Relaxed structures from a DFT study of the intrinsic stacking fault on (111) in a random zinc-blende CdTe0.833Se0.167 alloy

They can include metastable forms and reference structures, such as a clean host or a free molecule. Learned potentials proposed many of the starting structures, and made any amorphous part.

The alloy (Cd72Se12Te60), relaxed in r2SCAN:
144
Lattice="13.7572 -7.9427 0 0 15.8854 0 -2.2929 1.3238 22.4802" pbc="T T T"
Cd 2.169 6.687 0.413
Cd 0.08 10.53 0.44
Cd 4.456 10.66 0.407
Cd 2.276 14.376 0.429
Cd 9.17 -5.262 0.495
Cd 6.915 -1.298 0.456
Cd 11.594 -1.222 0.545
Cd 0.006 2.609 0.468
Cd 4.595 2.648 0.496
Cd 6.846 6.624 0.504
Cd 11.458 6.565 0.471
Cd 9.199 2.678 0.681
Se 11.477 -1.273 3.249
Te 4.552 10.605 3.249
Te 9.197 -5.232 3.323
Te 6.951 -1.276 3.284
Te -0.021 2.667 3.299
Te 4.651 2.656 3.333
Te 2.234 6.615 3.254
Te 6.902 6.571 3.338
Te 11.429 6.556 3.311
Te -0.07 10.542 3.285
Te 2.272 14.525 3.27
Se 9.204 2.645 3.362
Cd 9.312 0.067 4.116
Cd 6.849 -3.941 4.223
Cd 11.486 -3.792 4.197
Cd 4.587 -0.03 4.215
Cd 2.308 3.963 4.243
Cd -0.099 7.87 4.233
Cd 4.562 7.933 4.186
Cd -0.037 15.877 4.23
Cd 7.015 3.892 4.31
Cd 11.378 3.903 4.311
Cd 9.182 7.989 4.258
Cd 2.236 11.871 4.258
Te 11.491 -3.947 7.047
Te 4.609 0.014 7.049
Te 9.207 0.083 6.954
Se 6.958 3.956 6.997
Se 11.412 3.966 7.004
Te 4.598 7.896 7.016
Te 6.856 -3.955 7.053
Te 2.315 3.969 7.075
Te -0.029 7.943 7.066
Te 9.18 7.9 7.087
Te 2.232 11.904 7.073
Te -0.05 15.862 7.061
Cd 9.177 -2.58 7.926
Cd 6.908 1.439 7.908
Cd 11.468 1.465 7.948
Cd 4.747 5.195 7.883
Cd 9.179 5.171 7.894
Cd -0.159 13.169 7.933
Cd 2.278 1.287 7.994
Cd 2.31 9.234 8.003
Cd 6.867 9.26 7.993
Cd 4.543 13.243 8.033
Cd 11.443 -6.599 8.083
Cd 0.017 5.304 8.106
Te 4.563 5.279 10.718
Te 9.198 5.308 10.733
Se 11.488 -6.59 10.771
Te 9.234 -2.67 10.75
Te 2.242 1.334 10.825
Te 11.473 1.328 10.776
Te 6.918 1.351 10.751
Se -0.015 5.249 10.782
Te 2.28 9.246 10.836
Te 6.883 9.264 10.825
Te -0.022 13.282 10.772
Te 4.57 13.224 10.865
Cd 11.582 -1.369 11.647
Cd -0.109 2.701 11.645
Cd 2.178 6.527 11.646
Cd 9.282 10.524 11.643
Cd 6.927 -1.323 11.694
Cd 4.593 2.643 11.716
Cd 6.865 6.577 11.714
Cd 11.458 6.755 11.674
Cd 2.276 -1.31 11.838
Cd 9.199 2.683 11.799
Cd -0.022 10.634 11.755
Cd 4.584 10.565 11.865
Te 6.843 -1.344 14.521
Te 11.474 -1.33 14.486
Te -0.005 2.608 14.484
Te 4.589 2.631 14.545
Te 2.282 6.647 14.481
Te 6.85 6.614 14.544
Te 11.5 6.594 14.518
Se 4.552 10.628 14.544
Te 9.154 10.574 14.477
Se 2.311 14.528 14.522
Te 9.184 2.688 14.63
Te 0.032 10.653 14.582
Cd 4.476 -0.059 15.411
Cd 2.277 3.988 15.439
Cd 9.191 7.928 15.447
Cd 4.567 8.081 15.383
Cd 6.787 11.844 15.383
Cd 2.394 11.989 15.411
Cd 0.117 15.799 15.406
Cd 11.455 -3.991 15.46
Cd 9.162 -0.014 15.472
Cd -0.01 7.97 15.477
Cd 6.849 3.975 15.609
Cd 11.496 3.979 15.666
Te 4.609 0.037 18.246
Te 4.603 7.915 18.22
Te 6.879 11.911 18.226
Te 0.002 15.806 18.248
Te 11.458 -3.971 18.28
Te 9.188 0.083 18.306
Te 2.341 3.974 18.269
Se 6.916 3.974 18.286
Te 9.163 7.852 18.269
Te -0.045 7.995 18.306
Te 2.256 11.944 18.252
Se 11.443 3.961 18.361
Cd 4.583 -2.629 19.195
Cd 9.157 -2.598 19.218
Cd 2.275 1.302 19.211
Cd 6.877 1.46 19.203
Cd 4.727 5.236 19.179
Cd 9.166 5.155 19.163
Cd 0.025 5.309 19.2
Cd 11.459 9.229 19.17
Cd 2.323 9.267 19.183
Cd 6.887 9.258 19.204
Cd 11.456 1.448 19.333
Cd -0.117 13.161 19.287
Te 2.256 1.288 22.037
Se 11.463 1.376 22.031
Te 9.199 5.221 22.009
Te -0.003 5.317 22.027
Te 4.635 5.278 22.029
Te 11.477 9.209 22.006
Te 2.246 9.292 22.015
Te 6.873 9.276 22.034
Se -0.061 13.174 21.986
Te 4.548 13.244 22.017
Te 9.192 -2.577 22.055
Te 6.945 1.382 22.059

The alloy (Cd72Se12Te60), relaxed in r2SCAN:
144
Lattice="13.7572 -7.9427 0 0 15.8854 0 0 -2.6476 22.4801" pbc="T T T"
Cd 11.466 6.58 0.45
Cd 2.152 6.694 0.448
Cd 0.096 10.522 0.437
Cd 4.456 10.664 0.428
Cd 2.282 14.379 0.422
Cd 9.166 -5.27 0.479
Cd 6.932 -1.295 0.501
Cd 4.58 2.635 0.458
Cd 9.202 2.651 0.525
Cd 6.831 6.632 0.453
Cd 11.593 -1.206 0.591
Cd 0.008 2.61 0.621
Te 9.229 -5.254 3.302
Se 13.74 -5.279 3.305
Te 2.274 -1.324 3.261
Te 6.959 -1.306 3.336
Se 11.518 -1.309 3.299
Te 4.552 2.631 3.291
Te 13.747 2.586 3.28
Te 2.177 6.587 3.295
Te 6.851 6.619 3.284
Te 11.484 6.664 3.288
Te 4.542 10.608 3.271
Te 9.212 2.605 3.351
Cd 11.585 -3.877 4.101
Cd 6.872 -3.987 4.224
Cd 4.597 -0.032 4.242
Cd 0.017 0.13 4.201
Cd 2.188 3.895 4.196
Cd 6.875 3.951 4.227
Cd 11.502 4.014 4.248
Cd 4.509 7.925 4.196
Cd 9.155 7.961 4.232
Cd 9.337 -0.082 4.293
Cd 13.65 -0.05 4.338
Cd 2.24 11.923 4.277
Te 11.496 -3.877 6.943
Te 0.029 0.013 7.049
Se 9.256 -0.019 6.986
Se 13.696 0.001 7.021
Te 6.897 3.921 7.048
Te 2.266 3.972 7.042
Te 4.524 7.937 7.03
Te 6.902 -3.957 7.056
Te 4.606 -0.012 7.074
Te 11.482 3.926 7.08
Te 9.157 7.957 7.059
Te 2.237 11.891 7.094
Cd 11.477 -6.541 7.914
Cd 9.201 -2.529 7.914
Cd 7.042 1.21 7.879
Cd 11.462 1.204 7.906
Cd 0.008 5.432 7.939
Cd 2.143 9.188 7.933
Cd 4.574 -2.687 8.008
Cd 4.595 5.276 7.988
Cd 9.175 5.287 7.998
Cd 6.83 9.264 8.021
Cd 2.311 1.338 8.095
Cd 13.727 5.315 8.107
Te 11.528 -6.636 10.74
Te 6.857 1.306 10.716
Te 11.487 1.338 10.742
Te 4.535 -2.635 10.837
Te 9.208 -2.616 10.755
Se 2.278 1.28 10.773
Te 0.009 5.301 10.769
Te 4.573 5.281 10.824
Te 9.178 5.295 10.83
Te 2.27 9.306 10.772
Se 0.019 13.27 10.789
Te 6.859 9.255 10.855
Cd 2.183 -1.264 11.648
Cd 0.12 2.604 11.641
Cd 4.47 2.561 11.635
Cd 9.218 -5.295 11.683
Cd 6.885 -1.324 11.726
Cd 9.154 2.608 11.721
Cd 13.752 2.782 11.677
Cd 11.57 6.563 11.652
Cd 11.494 -1.291 11.799
Cd 2.271 6.658 11.756
Cd 4.566 10.602 11.837
Cd 6.877 6.599 11.861
Te 9.137 -5.317 14.511
Te 2.284 -1.365 14.487
Te 0.015 2.637 14.48
Te 9.146 2.644 14.55
Te 4.577 2.673 14.473
Te 11.444 6.607 14.484
Se 6.851 6.662 14.542
Te 0.04 10.559 14.52
Se 4.599 10.553 14.521
Te 6.88 -1.338 14.554
Te 11.48 -1.293 14.631
Te 2.331 6.672 14.583
Cd 6.767 -4.036 15.396
Cd 4.563 0.018 15.443
Cd 11.491 3.959 15.445
Cd 6.858 4.113 15.375
Cd 9.08 7.879 15.399
Cd 4.689 8.016 15.411
Cd 2.408 11.827 15.414
Cd 13.747 -7.961 15.464
Cd 11.46 -3.998 15.468
Cd 2.286 3.989 15.482
Cd 9.148 0.002 15.608
Cd 0.037 7.942 15.661
Te 6.896 -3.943 18.229
Te 6.887 3.953 18.21
Te 9.18 7.955 18.243
Te 13.745 -7.937 18.285
Te 11.491 -3.906 18.303
Te 4.611 0.004 18.273
Se 9.213 0.002 18.284
Te 11.468 3.892 18.267
Te 2.244 4.014 18.311
Te 4.551 7.976 18.252
Te 2.288 11.839 18.257
Se 13.744 -0.015 18.354
Cd 11.47 1.191 19.141
Cd 7.008 1.267 19.142
Cd 4.574 -2.673 19.206
Cd 9.173 -2.53 19.161
Cd 2.298 1.336 19.236
Cd 4.603 5.3 19.183
Cd 9.179 5.289 19.181
Cd 13.756 5.276 19.195
Cd 6.874 9.287 19.209
Cd 11.463 -6.572 19.273
Cd 13.746 -2.525 19.333
Cd 2.178 9.19 19.286
Te 4.569 -2.701 22.032
Te 9.245 -2.639 22.013
Se 13.747 -2.599 22.033
Te 6.904 1.311 21.986
Te 11.523 1.265 21.982
Te 4.509 5.329 22.015
Te 9.164 5.3 22.01
Se 2.239 9.207 21.984
Te 6.837 9.28 22.031
Te 0.027 13.217 22.034
Te 11.509 -6.551 22.116
Te 2.256 1.347 22.066

The alloy (Cd72Se12Te60), relaxed in r2SCAN:
144
Lattice="13.7572 -7.9427 0 0 15.8854 0 2.2929 1.3238 22.4796" pbc="T T T"
Cd 11.593 -1.217 0.394
Cd 13.753 -5.328 0.475
Cd 6.912 -1.296 0.474
Cd 4.582 2.647 0.462
Cd 9.204 2.662 0.522
Cd 6.838 6.625 0.463
Cd 11.473 6.563 0.483
Cd 9.165 10.617 0.474
Cd 4.444 10.663 0.452
Cd 2.276 14.373 0.451
Cd 2.183 6.692 0.565
Cd 0.101 10.547 0.592
Te 11.545 -1.267 3.236
Te 13.78 -5.253 3.307
Te 6.872 -1.314 3.306
Se 13.806 2.633 3.298
Te 4.565 2.683 3.295
Te 9.238 2.665 3.35
Te 6.832 6.608 3.293
Te 11.498 6.556 3.323
Se 2.252 6.662 3.263
Te 4.477 10.567 3.298
Te 9.16 10.592 3.3
Te 2.264 14.475 3.295
Cd 13.871 0.084 4.138
Cd 11.459 -3.923 4.218
Cd 4.534 0.006 4.227
Cd 9.207 -0.018 4.232
Cd 2.297 4.139 4.197
Cd 4.46 7.871 4.183
Cd 9.172 7.912 4.214
Cd 13.776 7.97 4.244
Cd 6.815 11.887 4.216
Cd 11.629 3.878 4.286
Cd 6.891 3.956 4.273
Cd 2.177 11.841 4.346
Te 11.45 -3.945 7.048
Te 13.788 0.091 6.968
Te 2.318 3.994 7.047
Se 11.552 3.952 6.981
Te 4.554 7.941 7.032
Te 9.192 7.89 7.037
Se 2.229 11.909 7.027
Te 6.818 11.905 7.046
Te 4.529 -0.022 7.059
Te 9.207 0.014 7.061
Te 6.904 3.963 7.098
Te 13.769 7.898 7.077
Cd 13.768 -2.576 7.932
Cd 11.496 1.45 7.929
Cd 9.345 5.185 7.885
Cd 13.754 5.177 7.906
Cd 2.306 9.401 7.949
Cd 4.432 13.168 7.923
Cd 9.125 -2.65 8.028
Cd 6.864 1.275 7.994
Cd 6.887 9.236 7.982
Cd 11.464 9.268 7.987
Cd 2.267 1.344 8.088
Cd 4.599 5.313 8.1
Te 9.15 5.276 10.721
Te 13.777 5.311 10.742
Te 13.819 -2.669 10.755
Te 6.828 1.329 10.826
Se 2.312 1.352 10.774
Te 11.501 1.355 10.767
Se 4.569 5.249 10.777
Te 6.861 9.246 10.819
Te 2.302 9.269 10.777
Te 11.468 9.269 10.821
Te 4.56 13.279 10.765
Te 9.154 -2.66 10.861
Cd 4.477 2.7 11.638
Cd 6.762 6.529 11.639
Cd 2.412 6.572 11.649
Cd 13.865 -5.36 11.651
Cd 11.512 -1.323 11.697
Cd 9.172 2.645 11.728
Cd 11.445 6.585 11.718
Cd 2.287 14.697 11.674
Cd 6.857 -1.317 11.835
Cd 13.788 2.684 11.801
Cd 4.565 10.632 11.751
Cd 9.163 10.565 11.855
Te 13.743 -5.308 14.484
Se 6.893 -1.365 14.519
Te 11.439 -1.34 14.525
Te 4.585 2.599 14.478
Te 2.309 6.609 14.487
Te 6.871 6.646 14.477
Te 11.434 6.625 14.547
Se 9.134 10.632 14.536
Te 2.332 14.533 14.519
Te 9.176 2.635 14.556
Te 13.776 2.688 14.632
Te 4.625 10.65 14.579
Cd 11.368 -4.041 15.378
Cd 4.704 -0.092 15.414
Cd 9.059 -0.066 15.394
Cd 6.857 3.988 15.441
Cd 13.782 7.928 15.448
Cd 9.148 8.089 15.384
Cd 6.98 11.987 15.423
Cd 13.763 -0.013 15.481
Cd 2.296 3.947 15.46
Cd 4.58 7.969 15.475
Cd 11.443 3.984 15.604
Cd 2.333 11.918 15.664
Te 11.447 -3.979 18.22
Te 9.175 0.022 18.225
Te 9.175 7.929 18.22
Te 4.584 -0.091 18.257
Te 13.802 0.089 18.316
Te 2.3 3.968 18.278
Te 6.903 3.974 18.27
Se 11.513 3.986 18.279
Te 13.753 7.849 18.27
Te 4.536 7.998 18.306
Te 6.831 11.941 18.267
Se 2.284 11.898 18.361
Cd 11.451 1.449 19.127
Cd 9.301 5.238 19.136
Cd 9.157 -2.633 19.211
Cd 13.738 -2.612 19.179
Cd 2.29 1.287 19.177
Cd 6.855 1.299 19.21
Cd 13.776 5.152 19.166
Cd 4.603 5.328 19.229
Cd 6.891 9.266 19.209
Cd 11.475 9.252 19.198
Cd 4.463 13.156 19.322
Cd 2.312 9.407 19.38
Te 9.116 -2.645 22.035
Te 13.771 -2.602 22.011
Te 2.316 1.273 22.013
Te 6.837 1.281 22.037
Te 11.5 1.353 21.972
Te 13.845 5.217 22.015
Te 9.199 5.283 21.979
Te 6.806 9.297 22.043
Te 11.471 9.26 22.028
Se 4.514 13.17 22.023
Te 4.565 5.357 22.06
Se 2.344 9.353 22.085

The alloy (Cd72Se12Te60), relaxed in r2SCAN:
144
Lattice="13.7572 -7.9427 0 0 15.8854 0 0 -2.6476 22.4797" pbc="T T T"
Cd 4.606 5.321 0.426
Cd 2.164 9.322 0.424
Cd 4.419 13.142 0.409
Cd 0.104 13.152 0.389
Cd 11.504 -6.617 0.47
Cd 9.14 -2.617 0.464
Cd 6.893 1.297 0.495
Cd 2.28 1.351 0.48
Cd 9.232 5.251 0.453
Cd 6.87 9.256 0.461
Cd 11.56 1.241 0.645
Cd 0.001 5.482 0.579
Te 13.746 5.244 3.23
Te 11.507 -6.59 3.301
Te 4.548 -2.663 3.254
Te 9.218 -2.589 3.299
Se 13.749 -2.549 3.283
Te 6.924 1.305 3.328
Se 11.503 1.252 3.344
Te 2.265 1.371 3.31
Te 9.218 5.248 3.285
Te 4.544 5.298 3.261
Te 2.194 9.238 3.27
Te 6.888 9.268 3.29
Cd 11.591 -3.886 4.143
Cd 6.895 -3.94 4.213
Cd 4.568 0.004 4.237
Cd 11.499 3.807 4.189
Cd 6.859 3.99 4.215
Cd 2.156 4.071 4.19
Cd 9.202 7.928 4.227
Cd 4.552 7.961 4.196
Cd 0.013 -0.059 4.255
Cd 13.663 -0.054 4.294
Cd 9.286 0.064 4.299
Cd 2.269 11.891 4.266
Te 6.907 -3.935 7.048
Te 11.495 -3.884 6.984
Se 9.241 0.016 6.994
Se 13.702 -0.003 6.99
Te 6.888 3.937 7.041
Te 11.48 3.896 7.036
Te 2.261 4.001 7.039
Te 4.534 7.952 7.032
Te 0.021 -0.031 7.095
Te 4.603 -0.005 7.073
Te 9.165 7.951 7.058
Te 2.244 11.883 7.088
Cd 11.477 -6.555 7.936
Cd 9.201 -2.502 7.907
Cd 7.027 1.234 7.894
Cd 11.472 1.195 7.904
Cd 2.14 9.181 7.927
Cd 4.571 -2.681 8.006
Cd 4.593 5.293 7.996
Cd 9.186 5.274 7.98
Cd 0.005 5.445 7.953
Cd 6.843 9.28 8.008
Cd 2.303 1.349 8.071
Cd 13.719 5.266 8.118
Te 6.848 1.31 10.727
Te 11.491 1.331 10.739
Te 11.527 -6.643 10.761
Te 4.533 -2.634 10.832
Te 9.204 -2.611 10.753
Se 2.274 1.285 10.757
Te 0.008 5.303 10.779
Te 4.574 5.282 10.828
Te 9.186 5.288 10.814
Te 2.27 9.302 10.768
Te 6.867 9.258 10.844
Se 0.016 13.249 10.796
Cd 2.178 -1.261 11.63
Cd 0.121 2.604 11.644
Cd 4.46 2.563 11.642
Cd 9.218 -5.288 11.689
Cd 6.881 -1.324 11.73
Cd 9.157 2.605 11.713
Cd 13.753 2.766 11.69
Cd 11.572 6.552 11.659
Cd 11.489 -1.293 11.804
Cd 6.886 6.598 11.844
Cd 2.272 6.659 11.76
Cd 4.57 10.599 11.824
Te 9.137 -5.311 14.518
Te 2.283 -1.362 14.471
Te 0.015 2.642 14.484
Te 9.144 2.647 14.542
Te 4.568 2.681 14.479
Te 11.446 6.599 14.492
Se 6.853 6.663 14.526
Te 0.04 10.556 14.53
Se 4.607 10.557 14.509
Te 6.874 -1.333 14.559
Te 11.478 -1.287 14.635
Te 2.331 6.678 14.586
Cd 6.767 -4.031 15.406
Cd 4.555 0.023 15.441
Cd 6.858 4.117 15.368
Cd 9.081 7.878 15.388
Cd 4.695 8.02 15.398
Cd 2.416 11.83 15.397
Cd 13.751 -7.959 15.46
Cd 11.461 -3.991 15.474
Cd 11.487 3.95 15.457
Cd 2.28 3.999 15.494
Cd 9.144 0.008 15.605
Cd 0.036 7.938 15.67
Te 6.888 -3.941 18.241
Te 6.892 3.954 18.205
Te 9.176 7.941 18.233
Te 4.556 7.976 18.237
Te 2.301 11.831 18.239
Te 13.752 -7.941 18.279
Te 11.489 -3.898 18.309
Te 4.597 0.013 18.272
Se 9.208 0.005 18.28
Te 11.466 3.862 18.279
Te 2.235 4.036 18.325
Se 13.747 -0.028 18.364
Cd 6.999 1.267 19.132
Cd 11.456 -6.577 19.233
Cd 4.562 -2.659 19.208
Cd 9.166 -2.522 19.157
Cd 11.473 1.158 19.164
Cd 2.292 1.36 19.232
Cd 4.614 5.305 19.173
Cd 9.188 5.278 19.184
Cd 6.877 9.28 19.198
Cd 0.005 13.202 19.154
Cd 2.183 9.185 19.272
Cd 13.734 -2.525 19.378
Te 4.564 -2.681 22.032
Te 9.232 -2.605 22.005
Te 11.525 1.21 22.007
Te 6.903 1.307 21.969
Te 9.19 5.283 22.01
Te 4.52 5.351 21.998
Se 2.256 9.195 21.963
Te 6.833 9.278 22.017
Te 0.028 13.191 21.983
Te 11.503 -6.563 22.067
Se 13.739 -2.596 22.082
Te 2.238 1.386 22.059

The alloy (Cd72Se12Te60), relaxed in r2SCAN:
144
Lattice="13.7572 -7.9427 0 0 15.8854 0 2.2929 1.3238 22.4808" pbc="T T T"
Cd 9.139 -2.63 0.433
Cd 4.606 5.323 0.432
Cd 2.18 9.335 0.421
Cd 4.411 13.137 0.438
Cd 6.876 1.306 0.465
Cd 2.275 1.352 0.473
Cd 9.234 5.239 0.494
Cd 6.87 9.251 0.468
Cd 11.502 9.269 0.453
Cd 0.107 13.139 0.459
Cd 13.757 -2.474 0.555
Cd 11.557 1.266 0.599
Te 9.221 -2.603 3.266
Se 13.744 -2.573 3.257
Te 6.9 1.323 3.293
Se 11.498 1.293 3.289
Te 2.262 1.382 3.301
Te 9.218 5.227 3.33
Te 13.759 5.223 3.312
Te 4.546 5.304 3.27
Te 2.234 9.269 3.266
Te 6.891 9.263 3.296
Te 11.504 9.303 3.282
Te 4.535 13.217 3.287
Cd 13.665 -0.043 4.148
Cd 11.584 -3.886 4.16
Cd 4.566 0.015 4.225
Cd 9.283 0.074 4.18
Cd 2.159 4.077 4.197
Cd 9.212 7.93 4.214
Cd 13.764 7.904 4.241
Cd 4.56 7.955 4.229
Cd 6.906 11.948 4.205
Cd 11.492 3.801 4.28
Cd 6.837 3.982 4.257
Cd 2.288 11.88 4.384
Te 11.477 -3.949 7.005
Te 9.212 0.045 7.022
Te 13.748 0.066 6.984
Se 11.517 3.935 6.981
Te 9.198 7.895 7.042
Te 6.846 11.925 7.039
Te 4.534 -0.023 7.061
Te 2.288 3.977 7.051
Te 6.884 3.974 7.086
Te 13.766 7.876 7.075
Te 4.574 7.964 7.07
Se 2.258 11.914 7.058
Cd 9.324 5.188 7.891
Cd 13.74 5.151 7.881
Cd 2.284 9.388 7.926
Cd 4.462 13.173 7.946
Cd 9.164 -2.624 7.984
Cd 13.758 -2.586 7.977
Cd 6.866 1.285 7.981
Cd 11.482 1.45 7.966
Cd 6.912 9.264 8.001
Cd 11.473 9.274 7.976
Cd 2.262 1.328 8.09
Cd 4.575 5.313 8.082
Te 9.144 5.28 10.725
Te 13.775 5.302 10.724
Te 9.167 -2.654 10.826
Te 13.819 -2.673 10.788
Se 2.313 1.344 10.775
Te 6.831 1.333 10.814
Te 11.496 1.358 10.794
Se 4.562 5.25 10.764
Te 2.294 9.265 10.764
Te 6.871 9.255 10.833
Te 11.475 9.271 10.811
Te 4.57 13.279 10.781
Cd 4.477 2.701 11.629
Cd 6.752 6.531 11.635
Cd 13.869 -5.371 11.661
Cd 11.506 -1.325 11.711
Cd 9.163 2.651 11.738
Cd 2.416 6.577 11.657
Cd 11.45 6.584 11.705
Cd 4.557 10.624 11.745
Cd 2.281 14.687 11.669
Cd 6.876 -1.312 11.823
Cd 13.793 2.686 11.807
Cd 9.178 10.58 11.848
Te 13.738 -5.318 14.493
Se 6.9 -1.36 14.507
Te 11.428 -1.346 14.537
Te 4.579 2.604 14.469
Te 2.308 6.608 14.494
Te 6.86 6.648 14.475
Te 11.436 6.618 14.536
Se 9.142 10.636 14.528
Te 2.328 14.524 14.515
Te 9.164 2.635 14.565
Te 13.773 2.685 14.637
Te 4.619 10.646 14.575
Cd 11.371 -4.045 15.399
Cd 4.703 -0.091 15.389
Cd 9.056 -0.062 15.413
Cd 6.846 3.992 15.447
Cd 9.148 8.087 15.361
Cd 6.98 11.988 15.396
Cd 13.755 -0.018 15.475
Cd 2.289 3.944 15.462
Cd 13.78 7.918 15.455
Cd 4.574 7.971 15.492
Cd 11.437 3.981 15.603
Cd 2.331 11.912 15.67
Te 11.463 -3.979 18.242
Te 4.591 -0.082 18.232
Te 9.18 0.03 18.246
Te 9.186 7.929 18.198
Te 6.84 11.95 18.237
Te 13.787 0.079 18.31
Te 2.295 3.964 18.281
Te 6.897 3.983 18.277
Se 11.507 3.981 18.279
Te 13.76 7.841 18.276
Te 4.53 8.01 18.322
Se 2.284 11.889 18.365
Cd 9.299 5.246 19.129
Cd 9.161 -2.636 19.201
Cd 13.752 -2.606 19.211
Cd 2.3 1.281 19.172
Cd 6.851 1.307 19.207
Cd 11.459 1.452 19.154
Cd 13.771 5.141 19.16
Cd 4.59 5.334 19.224
Cd 11.479 9.244 19.197
Cd 6.909 9.277 19.171
Cd 4.471 13.165 19.279
Cd 2.276 9.392 19.383
Te 9.111 -2.642 22.02
Te 13.797 -2.597 22.042
Te 2.32 1.256 22.003
Te 6.847 1.278 22.03
Te 11.516 1.366 21.998
Te 13.824 5.209 22.004
Te 9.2 5.292 21.967
Te 11.479 9.239 22.023
Te 6.816 9.32 21.996
Se 4.542 13.179 21.972
Te 4.539 5.356 22.051
Se 2.286 9.321 22.088

The alloy (Cd72Se12Te60), relaxed in r2SCAN:
144
Lattice="13.7572 -7.9427 0 0 15.8854 0 -2.2929 1.3238 22.4798" pbc="T T T"
Cd 2.179 9.322 0.39
Cd 0.094 13.144 0.425
Cd 4.422 13.142 0.393
Cd 11.498 -6.615 0.452
Cd 9.147 -2.631 0.458
Cd 6.879 1.32 0.48
Cd 2.276 1.35 0.483
Cd 9.228 5.239 0.525
Cd 4.616 5.314 0.468
Cd -0.005 5.471 0.55
Cd 6.878 9.255 0.468
Cd 11.565 1.265 0.608
Te 2.212 9.237 3.229
Te 4.556 13.226 3.237
Te 11.489 -6.576 3.282
Te 9.237 -2.61 3.291
Te 6.903 1.346 3.309
Se 11.517 1.295 3.301
Te 2.256 1.373 3.312
Te 4.563 5.281 3.308
Se -0.025 5.37 3.252
Te 6.9 9.269 3.297
Te -0.026 13.171 3.272
Te 9.209 5.236 3.366
Cd 6.898 -3.933 4.21
Cd 11.602 -3.898 4.2
Cd 4.573 0.006 4.211
Cd 9.29 0.08 4.157
Cd 2.139 4.081 4.19
Cd -0.095 7.88 4.193
Cd 4.554 7.968 4.186
Cd 2.29 11.877 4.246
Cd -0.016 15.84 4.227
Cd 11.493 3.803 4.296
Cd 9.214 7.94 4.256
Cd 6.858 3.981 4.352
Te 6.874 -3.946 7.044
Te 4.605 0.026 7.048
Te 9.197 0.097 6.995
Se 11.433 3.946 6.994
Te 2.277 3.987 7.035
Se 6.916 3.978 7.033
Te -0.022 7.943 7.038
Te 4.597 7.911 7.02
Te 11.51 -3.973 7.053
Te 9.185 7.893 7.087
Te 2.254 11.905 7.066
Te -0.054 15.842 7.062
Cd 9.2 -2.582 7.919
Cd 6.892 1.456 7.928
Cd 4.695 5.213 7.892
Cd 9.185 5.156 7.865
Cd -0.144 13.15 7.934
Cd 2.263 1.303 7.967
Cd 11.484 1.455 7.955
Cd 2.305 9.24 8.005
Cd 6.875 9.268 7.986
Cd 4.559 13.252 8.027
Cd 0.008 5.317 8.12
Cd 11.449 9.268 8.099
Te 9.239 -2.675 10.748
Te 4.545 5.282 10.726
Te 9.199 5.3 10.712
Se 11.485 -6.598 10.783
Te 2.239 1.342 10.803
Te 11.476 1.326 10.782
Te 6.909 1.355 10.768
Se -0.02 5.255 10.79
Te 2.277 9.249 10.836
Te 6.885 9.264 10.818
Te -0.021 13.277 10.772
Te 4.575 13.23 10.858
Cd -0.11 2.701 11.639
Cd 11.577 -1.368 11.658
Cd 6.934 -1.325 11.694
Cd 4.58 2.646 11.726
Cd 2.168 6.534 11.661
Cd 6.866 6.572 11.695
Cd 11.454 6.743 11.673
Cd 9.281 10.522 11.652
Cd 2.277 -1.303 11.82
Cd 9.2 2.684 11.794
Cd -0.022 10.633 11.764
Cd 4.587 10.569 11.852
Te 6.848 -1.347 14.523
Te 11.479 -1.333 14.496
Te -0.003 2.604 14.477
Te 2.278 6.65 14.494
Te 6.854 6.613 14.529
Te 11.503 6.584 14.517
Se 4.558 10.633 14.533
Te 9.158 10.57 14.485
Se 2.315 14.528 14.506
Te 4.582 2.634 14.555
Te 9.186 2.685 14.626
Te 0.037 10.648 14.589
Cd 4.477 -0.063 15.404
Cd 2.267 3.989 15.45
Cd 9.194 7.92 15.448
Cd 4.574 8.085 15.365
Cd 6.791 11.841 15.391
Cd 2.4 11.992 15.402
Cd 0.12 15.795 15.394
Cd 11.462 -3.996 15.464
Cd 9.167 -0.016 15.473
Cd -0.013 7.97 15.499
Cd 6.852 3.977 15.601
Cd 11.498 3.97 15.667
Te 4.594 0.03 18.24
Te 4.604 7.929 18.201
Te 2.257 11.947 18.243
Te 6.881 11.902 18.234
Te 0.004 15.805 18.235
Te 11.468 -3.972 18.283
Te 9.191 0.08 18.307
Te 2.311 3.987 18.279
Se 6.915 3.976 18.279
Te 9.173 7.841 18.271
Te -0.057 8.01 18.328
Se 11.447 3.949 18.362
Cd 4.713 5.247 19.132
Cd 4.582 -2.636 19.193
Cd 9.163 -2.604 19.208
Cd 2.267 1.311 19.203
Cd 6.868 1.45 19.169
Cd 9.174 5.142 19.158
Cd 0.007 5.335 19.238
Cd 6.896 9.243 19.201
Cd 11.469 9.228 19.165
Cd 2.326 9.273 19.177
Cd -0.118 13.162 19.271
Cd 11.439 1.449 19.37
Te 9.21 -2.597 22.039
Te 2.267 1.292 22.026
Te 6.931 1.365 22.016
Te 9.221 5.205 22.003
Te 4.618 5.298 21.972
Te 6.896 9.232 22.027
Te 11.491 9.209 21.995
Te 2.241 9.307 22.003
Se -0.047 13.176 21.962
Te 4.542 13.243 22.011
Se 11.449 1.373 22.071
Te -0.039 5.359 22.067
